Relaxed surfaces of Ca2FeTeO6 (P21/c)

Miller indices refer to the conventional cell with roughly a = 5.5 Å, b = 5.6 Å, c = 9.5 Å, beta = 125.0°. A slab's termination, or an adsorbate's site, needn't be the most stable one. Unless it was free, the lattice is the bulk crystal's, which may come from another functional.

A (10-1) slab with OH added as an adsorbate (8 Ca, 4 Fe, 1 H, 25 O and 4 Te atoms, net moment 1 μB), relaxed in r2SCAN+U with the first 12 atoms held:
42
Lattice="5.7091 0 0 0 7.6448 0 0 0 25.5609" pbc="T T F"
O 4.873 0.08 6.468
O 5.072 4.048 6.59
Te 3.13 0.133 7.144
Ca 0.364 2.076 7.127
O 2.756 2.152 7.082
Fe 3.486 3.908 7.428
Ca 0.377 5.878 7.475
O 2.73 5.651 7.657
O 0.933 0.401 8.642
O 0.992 3.54 8.846
O 3.727 0.267 8.966
O 3.91 3.551 9.314
O 5.369 5.747 9.715
Ca 2.343 1.896 9.97
Fe 5.514 0.126 10.094
Ca 2.921 5.787 10.097
Te 5.55 3.884 10.291
O 5.672 2.025 10.819
O 1.398 4.361 11.338
O 1.546 7.352 11.277
O 4.208 7.343 11.735
O 4.405 4.283 11.801
O 2.801 1.966 12.298
Te 2.641 0.113 12.831
Ca 0.098 5.879 12.845
Fe 2.711 3.908 13.009
Ca 5.159 2.036 13.105
O 2.535 5.903 13.404
O 0.969 0.397 13.769
O 0.904 3.693 13.907
O 3.768 0.448 14.328
O 3.859 3.563 14.477
O 5.574 5.858 15.193
Fe 0.278 0.114 15.701
Te 0.228 3.95 15.661
Ca 3.159 6.019 15.751
O 5.637 2.036 15.894
Ca 3.151 1.844 16.086
O 1.834 0.029 16.532
O 1.915 4.069 16.476
O 4.482 7.572 16.995
H 4.852 7.559 17.881

A (10-1) slab with O added as an adsorbate (8 Ca, 4 Fe, 25 O and 4 Te atoms, net moment 2 μB), relaxed in r2SCAN+U with the first 12 atoms held:
41
Lattice="5.7091 0 0 0 7.6448 0 0 0 25.5609" pbc="T T F"
O 4.873 0.08 6.468
O 5.072 4.048 6.59
Te 3.13 0.133 7.144
Ca 0.364 2.076 7.127
O 2.756 2.152 7.082
Fe 3.486 3.908 7.428
Ca 0.377 5.878 7.475
O 2.73 5.651 7.657
O 0.933 0.401 8.642
O 0.992 3.54 8.846
O 3.727 0.267 8.966
O 3.91 3.551 9.314
O 5.374 5.746 9.711
Ca 2.341 1.899 9.96
Fe 5.507 0.13 10.094
Ca 2.922 5.784 10.099
Te 5.551 3.884 10.291
O 5.674 2.026 10.824
O 1.399 4.356 11.344
O 1.53 7.35 11.301
O 4.21 7.341 11.712
O 4.418 4.283 11.801
O 2.791 1.965 12.285
Te 2.661 0.116 12.819
Ca 0.122 5.876 12.851
Fe 2.711 3.897 13
Ca 5.201 2.081 13.139
O 2.578 5.91 13.386
O 1.004 0.4 13.821
O 0.922 3.748 13.961
O 3.795 0.452 14.3
O 3.837 3.567 14.446
O 0.008 5.938 15.182
Fe 0.262 0.096 15.711
Ca 3.295 5.953 15.656
O 0.028 1.956 15.803
Te 0.354 3.951 15.769
Ca 3.268 1.883 16.034
O 2.071 4.035 16.504
O 1.786 7.638 16.457
O 4.678 7.574 16.817

A (10-1) slab with O2H added as an adsorbate (8 Ca, 4 Fe, 1 H, 26 O and 4 Te atoms, net moment 3 μB), relaxed in r2SCAN+U with the first 12 atoms held:
43
Lattice="5.7091 0 0 0 7.6448 0 0 0 25.5609" pbc="T T F"
O 4.873 0.08 6.468
O 5.072 4.048 6.59
Te 3.13 0.133 7.144
Ca 0.364 2.076 7.127
O 2.756 2.152 7.082
Fe 3.486 3.908 7.428
Ca 0.377 5.878 7.475
O 2.73 5.651 7.657
O 0.933 0.401 8.642
O 0.992 3.54 8.846
O 3.727 0.267 8.966
O 3.91 3.551 9.314
O 5.381 5.745 9.713
Ca 2.341 1.895 9.959
Fe 5.514 0.126 10.1
Ca 2.923 5.785 10.097
Te 5.55 3.882 10.291
O 5.676 2.025 10.826
O 1.402 4.349 11.345
O 1.54 7.358 11.303
O 4.223 7.333 11.704
O 4.42 4.279 11.801
O 2.803 1.961 12.288
Te 2.683 0.114 12.815
Ca 0.117 5.867 12.88
Fe 2.683 3.895 12.978
Ca 5.203 2.101 13.154
O 2.57 5.91 13.366
O 1.022 0.417 13.817
O 0.913 3.756 13.981
O 3.825 0.445 14.301
O 3.809 3.595 14.427
O 5.691 5.934 15.209
Fe 0.349 0.109 15.621
Ca 3.247 5.887 15.604
O 0.018 1.94 15.796
Te 0.293 3.94 15.794
Ca 3.141 1.961 15.961
O 1.837 7.63 16.385
O 2.02 4.035 16.527
O 4.776 7.365 16.935
O 4.333 0.827 17.793
H 3.845 0.319 18.456

A (10-1) slab with O2H added as an adsorbate (8 Ca, 4 Fe, 1 H, 26 O and 4 Te atoms, net moment 1 μB), relaxed in r2SCAN+U with the first 12 atoms held:
43
Lattice="5.7091 0 0 0 7.6448 0 0 0 25.5609" pbc="T T F"
O 4.873 0.08 6.468
O 5.072 4.048 6.59
Te 3.13 0.133 7.144
Ca 0.364 2.076 7.127
O 2.756 2.152 7.082
Fe 3.486 3.908 7.428
Ca 0.377 5.878 7.475
O 2.73 5.651 7.657
O 0.933 0.401 8.642
O 0.992 3.54 8.846
O 3.727 0.267 8.966
O 3.91 3.551 9.314
O 5.371 5.745 9.719
Ca 2.343 1.892 9.966
Fe 5.517 0.121 10.099
Ca 2.919 5.778 10.094
Te 5.55 3.881 10.291
O 5.671 2.021 10.817
O 1.398 4.355 11.342
O 1.556 7.343 11.276
O 4.219 7.339 11.737
O 4.405 4.271 11.803
O 2.797 1.956 12.295
Te 2.653 0.108 12.826
Ca 0.101 5.861 12.855
Fe 2.693 3.902 13.011
Ca 5.144 2.066 13.109
O 2.539 5.909 13.413
O 0.959 0.4 13.742
O 0.882 3.727 13.915
O 3.767 0.449 14.343
O 3.813 3.548 14.464
O 5.617 5.878 15.24
Fe 0.267 0.126 15.6
Te 0.249 3.943 15.697
Ca 3.152 5.998 15.768
O 5.687 2.007 15.859
Ca 3.132 1.876 16.115
O 1.781 0.021 16.544
O 1.942 4.045 16.487
O 4.484 7.616 16.912
H 0.319 7.433 18.008
O 5.078 7.274 18.192

A (10-1) slab with O2H added as an adsorbate (8 Ca, 4 Fe, 1 H, 26 O and 4 Te atoms, net moment 1 μB), relaxed in r2SCAN+U with the first 12 atoms held:
43
Lattice="5.7091 0 0 0 7.6448 0 0 0 25.5609" pbc="T T F"
O 4.873 0.08 6.468
O 5.072 4.048 6.59
Te 3.13 0.133 7.144
Ca 0.364 2.076 7.127
O 2.756 2.152 7.082
Fe 3.486 3.908 7.428
Ca 0.377 5.878 7.475
O 2.73 5.651 7.657
O 0.933 0.401 8.642
O 0.992 3.54 8.846
O 3.727 0.267 8.966
O 3.91 3.551 9.314
O 5.374 5.743 9.714
Ca 2.342 1.891 9.96
Fe 5.516 0.119 10.099
Ca 2.921 5.782 10.096
Te 5.55 3.882 10.292
O 5.672 2.022 10.817
O 1.552 7.345 11.274
O 1.392 4.353 11.354
O 4.214 7.331 11.713
O 4.413 4.276 11.807
O 2.8 1.965 12.285
Te 2.656 0.113 12.817
Ca 0.098 5.874 12.879
Fe 2.701 3.899 13
Ca 5.17 2.067 13.109
O 2.547 5.905 13.394
O 0.978 0.402 13.752
O 0.898 3.72 13.969
O 3.802 0.447 14.301
O 3.83 3.563 14.454
O 5.669 5.903 15.292
Fe 0.343 0.115 15.682
Ca 3.191 5.97 15.707
Te 0.279 3.944 15.753
O 0.025 1.954 15.926
Ca 3.166 1.9 16.058
O 1.914 0.032 16.458
O 1.978 4.052 16.522
O 4.617 7.366 17.04
O 4.228 0.772 17.962
H 5.08 0.998 18.358

A (10-1) slab with O2H added as an adsorbate (8 Ca, 4 Fe, 1 H, 26 O and 4 Te atoms, net moment 1 μB), relaxed in r2SCAN+U with the first 12 atoms held:
43
Lattice="5.7091 0 0 0 7.6448 0 0 0 25.5609" pbc="T T F"
O 4.873 0.08 6.468
O 5.072 4.048 6.59
Te 3.13 0.133 7.144
Ca 0.364 2.076 7.127
O 2.756 2.152 7.082
Fe 3.486 3.908 7.428
Ca 0.377 5.878 7.475
O 2.73 5.651 7.657
O 0.933 0.401 8.642
O 0.992 3.54 8.846
O 3.727 0.267 8.966
O 3.91 3.551 9.314
O 5.372 5.746 9.71
Ca 2.342 1.895 9.965
Fe 5.512 0.125 10.095
Ca 2.921 5.79 10.098
Te 5.55 3.885 10.29
O 5.672 2.027 10.821
O 1.396 4.363 11.343
O 1.538 7.357 11.284
O 4.207 7.341 11.723
O 4.408 4.29 11.797
O 2.8 1.97 12.294
Te 2.645 0.113 12.828
Ca 0.095 5.878 12.872
Fe 2.717 3.904 12.985
Ca 5.18 2.018 13.113
O 2.541 5.894 13.382
O 0.991 0.384 13.802
O 0.918 3.675 13.928
O 3.784 0.441 14.305
O 3.881 3.592 14.457
O 5.629 5.854 15.245
Te 0.256 3.924 15.689
Ca 3.194 5.961 15.689
Fe 0.355 0.101 15.783
O 5.635 1.982 15.899
Ca 3.174 1.925 16.028
O 1.951 4.028 16.471
O 1.96 0.018 16.553
O 4.622 7.288 17.053
H 3.114 0.295 17.924
O 4.043 0.629 17.95

A (10-1) slab with O2H added as an adsorbate (8 Ca, 4 Fe, 1 H, 26 O and 4 Te atoms, net moment 1 μB), relaxed in r2SCAN+U with the first 12 atoms held:
43
Lattice="5.7091 0 0 0 7.6448 0 0 0 25.5609" pbc="T T F"
O 4.873 0.08 6.468
O 5.072 4.048 6.59
Te 3.13 0.133 7.144
Ca 0.364 2.076 7.127
O 2.756 2.152 7.082
Fe 3.486 3.908 7.428
Ca 0.377 5.878 7.475
O 2.73 5.651 7.657
O 0.933 0.401 8.642
O 0.992 3.54 8.846
O 3.727 0.267 8.966
O 3.91 3.551 9.314
O 5.37 5.745 9.713
Ca 2.343 1.895 9.965
Fe 5.515 0.124 10.095
Ca 2.921 5.787 10.096
Te 5.55 3.884 10.291
O 5.671 2.026 10.818
O 1.394 4.362 11.346
O 1.549 7.353 11.275
O 4.209 7.339 11.726
O 4.405 4.283 11.802
O 2.796 1.97 12.293
Te 2.646 0.113 12.826
Ca 0.091 5.877 12.861
Fe 2.708 3.908 13.004
Ca 5.16 2.039 13.103
O 2.534 5.902 13.401
O 0.968 0.391 13.76
O 0.899 3.695 13.928
O 3.778 0.452 14.311
O 3.86 3.572 14.472
O 5.586 5.866 15.239
Fe 0.339 0.108 15.692
Te 0.231 3.935 15.687
Ca 3.166 5.992 15.739
O 5.655 1.987 15.903
Ca 3.154 1.886 16.084
O 1.912 0.038 16.491
O 1.924 4.049 16.483
O 4.633 7.355 17.053
O 4.241 0.753 17.983
H 5.099 0.996 18.359

A (10-1) slab (8 Ca, 4 Fe, 24 O and 4 Te atoms), relaxed in r2SCAN+U with the first 12 atoms held:
40
Lattice="5.7091 0 0 0 7.6448 0 0 0 25.5609" pbc="T T F"
O 4.873 0.08 6.468
O 5.072 4.048 6.59
Te 3.13 0.133 7.144
Ca 0.364 2.076 7.127
O 2.756 2.152 7.082
Fe 3.486 3.908 7.428
Ca 0.377 5.878 7.475
O 2.73 5.651 7.657
O 0.933 0.401 8.642
O 0.992 3.54 8.846
O 3.727 0.267 8.966
O 3.91 3.551 9.314
O 5.384 5.737 9.697
Ca 2.338 1.891 9.931
Fe 5.524 0.118 10.104
Ca 2.924 5.781 10.086
Te 5.547 3.887 10.295
O 5.674 2.03 10.83
O 1.563 7.358 11.256
O 1.374 4.359 11.388
O 4.23 7.298 11.681
O 4.415 4.295 11.808
O 2.819 1.981 12.236
Te 2.692 0.123 12.77
Fe 2.67 3.89 12.961
Ca 0.07 5.871 12.98
Ca 5.192 2.12 13.134
O 2.529 5.918 13.369
O 1.053 0.458 13.749
O 0.872 3.745 14.101
O 3.843 0.473 14.221
O 3.785 3.609 14.425
O 5.578 6.002 15.406
Fe 0.623 0.101 15.632
Ca 3.225 5.774 15.592
Ca 3.213 1.934 15.937
Te 0.271 3.878 15.922
O 5.603 1.859 15.982
O 2.208 7.609 16.471
O 2.013 3.932 16.6
